Relaxed structures from a DFT study of the gas-phase reaction Hf(CH3)2Cp2 + Si(OH)(OSiH3)3 → Hf(OSi(OSiH3)3)(CH3)2Cp + CpH; second reactant: a molecular model of a lone silanol, surface modeled: silica

They can include metastable forms and fragments. Learned potentials proposed many of the starting structures.

A free molecule (7 C, 20 H, 1 Hf, 4 O and 4 Si atoms, singlet), relaxed in ωB97X-D3(BJ):
36
pbc="F F F"
Hf 1.157 0.8 0.057
C 2.833 -0.123 -1.083
H 3.622 0.611 -1.328
H 3.295 -0.901 -0.445
H 2.536 -0.612 -2.027
C 2.155 1.536 1.905
H 1.453 1.925 2.664
H 2.686 0.68 2.364
H 2.905 2.325 1.716
C 0.329 3.167 -0.121
H 0.462 3.828 0.735
C -0.78 2.312 -0.353
H -1.647 2.186 0.298
C -0.549 1.614 -1.566
H -1.208 0.871 -2.015
C 0.703 2.037 -2.085
H 1.173 1.678 -3
C 1.243 2.995 -1.191
H 2.209 3.492 -1.293
O 0.063 -0.712 0.667
Si -1.331 -1.522 0.702
O -1.337 -2.639 -0.487
Si -0.297 -2.845 -1.744
H 1.018 -3.335 -1.263
H -0.095 -1.552 -2.453
H -0.897 -3.827 -2.678
O -1.512 -2.244 2.14
Si -0.538 -2.333 3.464
H -1.247 -3.13 4.492
H 0.747 -2.993 3.117
H -0.259 -0.972 3.991
O -2.586 -0.518 0.447
Si -3.802 -0.472 -0.656
H -3.255 -0.63 -2.03
H -4.789 -1.549 -0.4
H -4.458 0.853 -0.544

The reactants' complex (12 C, 26 H, 1 Hf, 4 O and 4 Si atoms, singlet), relaxed in ωB97X-D3(BJ):
47
pbc="F F F"
Hf -1.917 -0.444 0.601
C -4.148 -0.604 0.955
H -4.62 0.393 1.011
H -4.409 -1.134 1.889
H -4.639 -1.152 0.132
C -2.068 0.547 -1.44
H -1.723 1.579 -1.619
H -1.866 -0.042 -2.35
H -3.175 0.631 -1.389
C -1.85 -2.553 -0.771
H -2.393 -2.565 -1.716
C -2.37 -2.922 0.491
H -3.38 -3.275 0.69
C -1.355 -2.717 1.459
H -1.445 -2.907 2.529
C -0.194 -2.252 0.784
H 0.762 -2.009 1.244
C -0.501 -2.147 -0.592
H 0.172 -1.797 -1.373
C -2.117 1.845 1.644
H -2.915 2.5 1.293
C -2.217 0.908 2.703
H -3.102 0.721 3.31
C -0.977 0.235 2.808
H -0.729 -0.544 3.528
C -0.103 0.765 1.817
H 0.927 0.459 1.64
C -0.808 1.771 1.112
H -0.413 2.367 0.292
O 0.936 0.55 -2.126
H 0.043 0.59 -1.752
Si 2.251 0.827 -1.222
O 3.514 0.885 -2.239
Si 3.703 1.114 -3.859
H 3.223 -0.076 -4.603
H 5.151 1.308 -4.112
H 2.952 2.316 -4.3
O 2.54 -0.366 -0.148
Si 3.596 -1.63 -0.146
H 3.429 -2.444 -1.376
H 3.289 -2.457 1.046
H 4.993 -1.136 -0.061
O 2.093 2.209 -0.39
Si 2.807 2.985 0.87
H 3.19 2.009 1.922
H 4.022 3.695 0.396
H 1.836 3.961 1.417
